Relaxed structures: amorphous Al44Ta31Hf25 oxide

A learned potential made each cell by melting and quenching, and DFT then relaxed it at 0 K.

A cell of the glass, with its volume free (Al15Hf8O66Ta11), relaxed in r2SCAN+rVV10:
100
Lattice="10.5258 0 0 0 10.5258 0 0 0 10.5258" pbc="T T T"
O 7.959 6.73 0.007
Ta 9.122 5.12 0.137
O 7.739 9.361 0.103
O 2.536 1.399 0.176
O 5.305 8.191 0.161
O 2.489 4.312 0.285
Hf 1.28 7.733 0.315
Ta 9.894 1.565 0.527
O 4.705 3.184 0.461
O 5.081 5.723 0.665
Hf 6.557 2.478 0.901
O 9.92 3.51 1.119
Al 2.811 10.312 1.127
O 2.744 6.877 1.224
Ta 3.007 2.907 1.375
Al 8.066 8.173 1.378
O 9.905 7.881 1.605
O 1.39 9.346 1.563
O 8.183 1.478 1.806
Hf 4.506 7.291 2
O 0.053 0.838 2.098
O 9.018 5.463 2.196
O 3.949 9.266 2.231
O 6.768 7.151 2.294
O 3.231 1.047 2.399
Al 10.403 9.574 2.442
O 6.833 3.956 2.594
O 8.553 9.533 2.648
O 5.857 1.64 2.694
O 1.589 3.484 2.651
Al 10.418 4.179 2.744
O 4.002 3.941 2.885
O 0.799 5.723 3.192
Al 7.417 5.672 3.196
Al 10.055 6.912 3.175
Ta 7.59 0.513 3.366
Al 2.444 4.996 3.36
O 6.115 9.825 3.45
Ta 4.354 0.081 3.684
O 3.569 6.47 3.658
Ta 5.511 3.364 3.93
O 0.29 8.483 3.883
O 9.626 3.606 4.256
O 8.667 6.599 4.286
O 6.186 5.172 4.549
O 9.008 0.885 4.636
O 4.311 1.815 4.556
O 2.977 9.81 4.824
O 6.899 2.013 4.868
O 2.577 4.66 5.077
Al 1.532 8.782 5.053
Ta 8.702 2.605 5.492
Al 3.469 6.259 5.457
O 7.698 8.921 5.552
O 5.417 10.328 5.74
O 4.975 7.267 5.782
Al 8.548 7.39 5.84
O 2.077 7.286 5.94
O 5.162 3.415 5.986
Al 5.416 1.547 6.301
Ta 6.06 8.684 6.413
O 1.028 9.766 6.394
O 7.66 4.016 6.507
Hf 3.063 3.379 6.581
Hf 5.953 5.334 6.73
O 10.057 7.3 6.701
O 3.722 1.376 6.907
O 7.254 6.881 6.911
Al 2.703 10.457 6.866
O 3.861 5.334 7.022
O 1.349 2.56 7.109
O 9.37 2.344 7.242
O 3.653 9.051 7.452
O 0.925 5.009 7.649
Ta 1.106 6.808 7.575
O 6.585 1.499 7.686
O 8.576 10.155 8.021
Al 0.097 3.428 8.054
Hf 10.523 9.99 8.194
O 5.996 9.146 8.313
O 1.834 0.332 8.386
Hf 7.566 3.159 8.434
O 5.854 4.211 8.466
O 3.234 3.261 8.632
O 5.299 6.589 8.747
O 9.266 4.353 8.855
O 0.571 8.192 8.881
Al 2.095 1.923 9.012
O 2.715 6.809 9.007
Ta 4.105 8.237 9.081
Ta 7.138 10.477 9.287
O 0.465 2.471 9.544
Hf 4.091 4.822 9.567
O 8.208 1.689 9.857
O 10.307 10.507 10.138
O 2.941 9.197 10.198
Al 6.23 6.698 10.28
O 5.868 0.874 10.367
O 7.412 4.039 10.446
O 0.186 6.034 10.392

A cell of the glass, with its volume free (Al15Hf9O68Ta11), relaxed in r2SCAN+rVV10:
103
Lattice="10.9278 0 0 0 10.9278 0 0 0 10.9278" pbc="T T T"
O 4.036 1.917 0.245
O 9.093 6.899 0.328
O 8.937 3.361 0.387
O 1.078 7.764 0.426
Hf 5.947 5.837 0.458
Ta 3.353 3.819 0.64
O 10.661 1.241 0.827
Al 2.176 9.12 0.862
O 10.757 5.09 1.027
O 3.876 8.767 1.117
O 1.853 3.055 1.483
Ta 10.494 6.958 1.528
O 6.597 1.951 1.559
Hf 10.785 3.147 1.735
Al 7.78 3.223 1.688
O 7.013 4.786 1.799
O 4.319 4.809 1.912
O 5.796 6.984 2.246
O 10.066 8.836 2.231
O 1.693 10.18 2.218
Al 5.108 8.557 2.329
O 5.902 10.132 2.318
Hf 10.583 10.797 2.421
O 8.672 0.393 2.661
O 8.995 3.326 2.933
O 1.009 7.336 3.052
O 9.628 6.406 3.242
O 0.224 1.615 3.439
Hf 5.815 5.335 3.518
O 0.256 4.224 3.589
Ta 7.189 10.755 3.563
Hf 3.043 10.381 3.785
Al 9.363 4.761 3.916
O 4.224 8.766 3.86
O 5.207 3.535 4.17
Ta 10.649 7.968 4.253
O 4.184 0.932 4.352
O 7.7 9.202 4.414
O 7.653 5.103 4.542
O 10.597 9.979 4.468
O 2.291 2.648 4.904
Ta 0.462 2.873 4.905
O 5.184 6.447 4.939
O 6.944 0.962 5.004
Ta 4.2 2.581 5.34
Al 4.586 7.968 5.405
O 2.31 9.896 5.39
O 9.165 7.43 5.54
O 9.734 4.128 5.602
O 0.776 7.696 5.713
O 10.409 1.535 6.055
Al 10.462 10.696 6.102
O 5.851 9.001 6.168
Ta 7.85 8.458 6.328
Ta 7.889 4.848 6.468
Al 6.886 1.438 6.696
O 3.641 3.951 6.682
O 3.383 7.882 6.676
Al 1.771 8.748 6.712
O 5.234 2.029 6.847
O 6.235 4.299 6.827
O 8.965 9.987 6.77
O 8.097 2.686 6.887
O 0.808 3.461 6.962
O 7.346 6.627 7.071
O 0.678 10.12 7.25
Al 5.263 10.003 7.613
Ta 9.932 2.889 7.659
Al 2.252 4.041 7.75
O 6.752 0.049 7.786
O 3.774 10.885 7.88
O 9.062 4.611 8.088
O 2.462 5.754 8.171
Al 3.878 7.071 8.185
Hf 5.04 3.848 8.396
O 5.201 5.962 8.394
O 7.803 8.478 8.421
O 1.423 8.249 8.506
O 5.141 8.518 8.547
O 9.378 1.234 8.58
Al 6.618 7.101 8.858
O 3.121 3.007 8.958
Al 0.918 9.955 9.024
Hf 8.462 10.315 8.959
O 1.2 0.942 9.125
O 6.097 2.323 9.427
O 10.808 6.052 9.353
Hf 3.16 0.877 9.501
O 10.635 3.13 9.451
Ta 1.583 6.633 9.71
O 7.341 5.62 9.844
O 10.279 10.191 9.845
O 3.423 7.459 9.905
Al 10.608 1.285 9.965
Hf 9.286 5.053 10.198
Al 4.632 8.747 10.323
O 2.239 10.051 10.315
O 4.859 10.583 10.313
O 4.894 4.42 10.395
O 7.52 0.073 10.547
O 6.067 7.692 10.609
O 2.267 5.143 10.762
Ta 6.001 1.156 10.869

A cell of the glass, with its volume free (Al16Hf9O67Ta10), relaxed in r2SCAN+rVV10:
102
Lattice="10.5937 0 0 0 10.5937 0 0 0 10.5937" pbc="T T T"
Hf 4.315 4.226 0.147
O 7.872 3.894 0.211
O 1.276 0.956 0.253
O 6.384 8.629 0.307
O 5.614 2.298 0.383
O 4 10.386 0.356
Ta 7.742 1.558 0.603
Al 0.469 2.394 0.836
O 9.305 7.99 0.853
Al 7.562 7.489 1.024
O 3.015 7.889 1.129
Hf 2.081 9.847 1.079
O 8.55 0.012 1.343
O 4.863 5.734 1.28
Al 5.24 9.555 1.304
O 9.434 2.492 1.617
O 3.788 3.203 1.918
O 9.996 4.9 1.974
O 7.478 6 2.044
Hf 0.391 6.657 1.951
O 0.671 8.781 2.097
O 5.911 0.394 2.197
Al 5.264 2.144 2.298
Ta 8.23 4.313 2.265
O 2.049 5.625 2.338
O 1.256 2.723 2.438
O 7.003 2.765 2.373
Ta 9.466 9.378 2.618
O 7.592 8.428 2.699
Hf 4.039 6.766 2.767
O 5.012 8.626 2.798
O 2.722 10.592 2.843
O 10.493 0.461 3.043
Al 2.571 4.079 2.994
Al 10.306 2.161 3.136
O 9.671 7.259 3.361
O 3.891 4.962 3.86
Hf 6.376 9.787 3.924
O 4.576 1.983 3.984
O 2.562 7.726 3.999
O 8.288 10.375 3.973
Hf 2.59 1.399 4.132
O 8.196 4.744 4.174
O 5.756 6.333 4.225
Hf 7.841 6.816 4.204
O 9.276 2.391 4.462
O 1.928 3.442 4.6
O 10.441 9.198 4.62
Ta 1.367 8.315 5.246
O 6.943 8.366 5.246
Hf 9.604 0.471 5.323
O 0.989 0.985 5.402
O 6.213 0.45 5.476
Ta 4.875 5.071 5.565
O 6.365 3.512 5.739
O 3.437 0.872 5.956
Ta 5.175 1.913 5.995
Hf 8.585 3.548 5.98
O 10.435 4.393 5.991
O 0.756 6.825 6.02
O 8.744 6.823 6.094
O 3.905 3.449 6.211
O 3.155 5.669 6.305
Ta 1.898 4.201 6.422
O 4.479 8.533 6.367
Al 6.026 7.766 6.613
O 1.937 9.446 6.729
O 5.872 6.055 6.841
O 8.841 1.751 6.89
O 9.254 9.877 6.888
Al 1.843 0.783 6.97
Al 10.117 5.95 7.063
Al 8.729 8.242 7.261
O 1.905 2.65 7.509
O 8.567 4.693 7.784
O 5.41 1.776 7.883
O 7.075 8.322 7.895
Ta 3.577 9.153 7.861
O 0.965 5.184 7.953
O 0.527 0.804 8.247
Al 9.375 0.554 8.337
O 9.852 7.332 8.296
O 2.985 0.418 8.508
O 5.178 9.81 8.673
O 3.325 7.639 8.811
Al 1.728 1.826 9.236
O 5.63 4.475 9.204
Ta 7.407 4.92 9.297
Al 6.939 9.362 9.341
O 8.833 9.57 9.298
Ta 4.749 1.09 9.535
Al 1.181 4.94 9.637
O 8.862 1.661 9.719
O 3.382 2.479 9.8
Al 10.093 8.278 9.799
O 6.647 0.436 9.991
O 0.803 3.304 10.016
O 2.827 5.373 10.05
O 7.61 6.549 10.041
O 1.217 8.787 10.019
Al 2.353 7.226 10.217
O 0.634 6.406 10.49

A cell of the glass, with its volume free (Al15Hf8O66Ta11), relaxed in r2SCAN+rVV10:
100
Lattice="10.6987 0 0 0 10.6987 0 0 0 10.6987" pbc="T T T"
O 3.479 1.491 0.021
Al 7.445 3.794 0.002
Ta 10.215 2.497 0.082
O 4.084 5.182 0.063
O 6.757 5.531 0.199
Ta 1.956 9.409 0.31
O 3.971 9.733 0.25
Hf 8.192 10.547 0.272
O 0.246 8.504 0.438
Ta 5.222 1.421 0.547
O 2.671 7.664 0.712
O 10.084 0.652 0.8
Ta 2.569 5.694 1.194
Hf 4.605 8.2 1.538
O 6.787 0.473 1.63
O 7.742 3.95 1.784
O 0.013 2.96 1.909
Al 7.227 5.812 1.88
O 8.805 6.579 1.887
O 1.753 10.27 1.891
O 0.721 6.136 2.002
Ta 10.137 7.809 2.002
O 2.217 4.17 2.118
O 8.758 9.282 2.052
O 6.388 7.572 2.339
O 5.033 1.995 2.451
O 3.873 6.473 2.512
Hf 0.556 1.052 2.563
Al 0.513 4.474 2.844
O 4.371 9.475 3.025
Al 7.494 8.724 3.192
Al 6.433 1.021 3.333
O 2.167 1.793 3.465
O 6.605 5.251 3.496
Al 7.836 3.849 3.555
O 9.544 4.528 3.671
O 0.113 8.401 3.684
O 10.054 0.844 3.924
O 7.692 2.088 3.994
Ta 3.803 2.397 3.968
O 4.112 4.219 4.008
O 6.663 10.058 3.996
Hf 4.939 5.992 4.296
O 8.294 7.9 4.493
O 1.076 4.459 4.569
O 5.079 1.176 4.701
Ta 4.8 9.762 4.921
Al 8.923 1.346 5.201
O 4.722 7.865 5.28
O 7.948 4.25 5.435
Ta 9.903 8.373 5.42
O 3.095 10.316 5.466
Ta 9.958 4.665 5.584
O 10.357 6.517 5.709
O 9.02 10.224 5.651
O 10.104 2.619 5.83
Al 2.321 4.415 5.807
O 3.163 2.802 5.884
O 3.254 5.868 5.877
O 5.83 5.879 6.239
O 0.698 9.052 6.478
O 5.77 10.159 6.546
O 7.954 1.508 6.824
O 5.653 3.236 6.936
Al 4.283 6.896 6.911
O 0.972 4.232 7.121
Ta 6.977 4.55 7.1
Al 0.399 2.47 7.25
Hf 2.212 9.999 7.196
Hf 7.691 10.156 7.151
Al 4.212 2.304 7.271
O 8.823 8.307 7.25
O 9.103 4.954 7.379
O 1.511 1.222 7.546
O 3.646 8.479 7.735
O 3.938 0.686 8.11
O 6.636 8.742 8.319
O 4.29 5.867 8.417
Al 8.29 1.98 8.546
O 6.917 6.1 8.516
O 9.982 2.66 8.605
O 3.269 3.125 8.556
O 7.427 3.576 8.78
O 8.526 0.173 8.886
Hf 10.518 5 8.922
Ta 8.176 7.53 8.858
Hf 4.958 9.505 9.037
Al 2.526 1.485 9.2
Al 3.235 4.711 9.246
O 9.893 6.787 9.212
O 1.897 10.29 9.344
Al 5.485 6.1 9.807
O 1.673 5.24 9.923
O 6.149 0.223 9.951
O 1.207 2.295 10.126
O 5.272 7.783 10.278
O 8.162 8.605 10.364
O 8.277 2.046 10.473
O 9.536 4.324 10.508
O 5.805 3.004 10.649

A cell of the glass, with its volume free (Al15Hf9O68Ta11), relaxed in r2SCAN+rVV10:
103
Lattice="10.9445 0 0 0 10.9445 0 0 0 10.9445" pbc="T T T"
O 4.643 2.935 0.141
Al 9.124 1.02 0.299
O 6.654 9.754 0.322
O 9.764 7.314 0.375
Ta 5.856 7.94 0.402
Ta 4.592 4.836 0.557
Al 5.626 1.574 0.737
O 9.641 2.736 0.661
O 7.362 1.733 0.797
O 4.358 6.782 0.906
O 4.39 9.25 1.129
Ta 8.215 3.675 1.245
Al 1.822 4.54 1.44
Ta 2.74 8.306 1.429
O 9.695 0.036 1.615
O 6.141 4.756 1.714
O 1.121 3.05 1.802
O 8.948 5.332 1.923
O 0.726 8.305 1.917
O 0.908 5.878 2.116
Ta 10.128 6.968 2.127
O 2.267 10.117 2.063
O 4.966 0.838 2.218
O 3.493 4.539 2.229
O 6.468 7.977 2.209
Hf 5.963 9.872 2.536
Hf 0.136 10.118 2.624
O 7.556 3.031 3.013
O 2.964 7.338 3.111
O 9.459 8.408 3.176
O 1.174 0.823 3.357
O 7.307 0.06 3.487
Hf 3.198 0.405 3.484
Al 6.504 4.58 3.474
Hf 0.797 2.787 3.683
Al 1.601 6.369 3.845
O 4.403 9.547 3.795
O 10.119 3.881 3.916
O 2.99 2.418 4.076
O 5.425 3.248 4.065
O 1.82 4.61 4.195
Ta 6.677 1.636 4.254
Ta 3.723 4.196 4.272
O 5.118 5.728 4.311
O 10.853 6.678 4.309
O 0.302 9.778 4.622
O 7.682 5.103 4.654
Hf 4.262 7.76 4.891
O 5.109 0.813 5.023
O 10.568 1.715 5.231
Hf 9.73 5.163 5.287
O 2.512 6.797 5.409
O 6.232 8.072 5.356
O 2.623 0.048 5.451
Hf 10.058 8.38 5.503
O 7.73 1.893 5.717
Hf 6.798 6.3 6.027
O 8.772 6.899 6.026
Hf 0.658 0.241 6.09
O 3.71 4.142 6.203
Al 4.174 0.04 6.325
Al 9.316 2.267 6.374
O 4.213 9.233 6.589
O 9.635 10.085 6.631
O 0.395 5.292 6.687
O 4.797 6.702 6.843
O 0.526 8 6.761
O 9.326 3.938 6.895
Al 1.565 6.6 6.904
O 1.589 2.038 7.109
Al 3.216 2.692 7.12
O 6.3 4.789 7.533
O 4.152 1.238 7.592
O 9.931 1.417 7.75
Ta 5.55 8.435 7.806
Al 4.338 5.148 7.857
O 7.024 7.205 7.97
O 6.499 10.03 8.102
O 0.796 10.691 8.105
Al 10.481 4.772 8.177
O 2.755 6.087 8.169
O 3.852 3.515 8.543
Ta 9.809 10.466 8.549
O 9.029 5.711 8.84
Ta 0.831 1.734 8.989
O 9.625 8.693 9.02
O 0.246 3.486 9.135
Ta 7.124 5.465 9.16
O 0.4 6.193 9.207
Al 4.139 1.978 9.419
O 4.942 8.284 9.524
Al 9.903 7.101 9.618
O 8.342 0.253 9.719
O 5.098 5.408 9.677
Al 6.671 10.678 9.731
O 2.47 1.583 9.822
Al 2.048 6.275 9.768
O 10.647 0.646 10.13
O 5.364 0.845 10.062
O 7.482 4.109 10.418
O 7.151 6.837 10.539
O 2.197 7.764 10.676
O 2.602 4.985 10.864

A cell of the glass, with its volume free (Al15Hf9O68Ta11), relaxed in r2SCAN+rVV10:
103
Lattice="10.7862 0 0 0 10.7862 0 0 0 10.7862" pbc="T T T"
Hf 7.252 6.219 0.615
O 5.402 9.784 0.83
O 4.581 3.898 0.923
O 7.069 1.108 1.11
O 1.516 8.185 1.113
Al 3.134 4.823 1.162
Ta 7.353 9.882 1.277
O 1.243 1.36 1.355
Al 3.218 7.894 1.437
O 7.21 4.411 1.472
O 9.008 6.256 1.641
O 10.419 3.313 1.69
Hf 6.016 2.704 1.882
Hf 10.398 7.659 1.908
O 8.846 9.112 2.027
O 6.086 6.979 2.116
O 4.51 1.163 2.187
O 3.402 6.278 2.165
O 2.249 3.91 2.346
O 0.716 6.058 2.406
Hf 8.936 4.349 2.616
Al 4.743 10.235 2.67
O 3.976 8.658 2.776
Ta 0.999 2.373 2.962
O 6.54 10.066 3.136
O 7.688 2.787 3.218
Ta 1.908 5.478 3.747
Ta 5.027 6.857 3.674
Al 4.006 1.654 3.842
O 10.319 1.663 3.831
O 5.316 2.803 3.887
O 10.204 7.986 3.874
O 1.43 10.112 4.099
O 2.375 2.013 4.212
O 9.063 5.38 4.235
O 0.74 4.035 4.393
O 4.176 10.78 4.431
O 3.721 5.64 4.463
O 6.279 5.83 4.601
Al 10.69 9.513 4.591
Al 6.87 2.709 4.8
O 1.484 6.924 4.824
O 9.07 10.333 4.761
O 5.494 8.335 4.857
Al 9.32 6.892 4.998
Ta 7.175 9.624 4.956
Al 9.223 1.284 5.187
O 7.995 8.024 5.264
Al 2.722 10.108 5.281
O 7.184 0.981 5.502
O 8.779 2.965 5.571
O 6.37 3.605 6.233
O 3.197 8.611 6.195
O 0.305 9.113 6.25
Hf 0.325 3.375 6.307
Al 6.215 5.381 6.298
O 10.514 1.321 6.46
O 10.132 6.647 6.547
Al 4.942 8.442 6.638
O 6.224 9.812 6.637
Hf 1.34 7.35 6.745
O 2.315 0.252 6.83
O 1.429 5.087 6.787
Al 8.037 3.492 7.088
O 5.303 6.701 7.101
Al 6.39 0.722 7.286
O 4.78 1.435 7.289
O 7.724 5.283 7.257
O 1.877 2.777 7.477
O 9.755 3.957 7.734
Hf 0.427 10.604 7.662
O 7.586 1.963 7.983
Ta 3.2 1.371 8.235
O 2.718 6.773 8.245
Ta 9.342 5.852 8.285
O 8.465 7.632 8.264
O 9.317 10.253 8.279
O 4.328 4.789 8.405
O 5.021 8.567 8.521
O 1.193 8.837 8.525
Hf 2.232 4.548 8.585
O 0.401 6.119 8.955
Ta 4.497 6.731 8.992
O 6.357 0.05 9.123
O 0.917 1.009 9.313
O 3.577 0.03 9.468
O 3.469 2.85 9.473
Ta 8.877 8.911 9.518
Ta 7.552 1.455 9.899
Al 4.907 3.888 9.916
O 8.506 5.556 9.903
Hf 1.502 7.542 9.933
Al 4.905 9.769 9.865
O 1.016 3.714 10.04
O 9.231 2.271 10.191
O 6.294 2.825 10.214
O 5.676 5.759 10.151
O 2.759 5.631 10.413
O 3.697 8.022 10.487
O 10.253 8.125 10.52
O 8.529 10.568 10.639
Ta 0.289 2.204 10.68
O 7.374 8.322 10.712
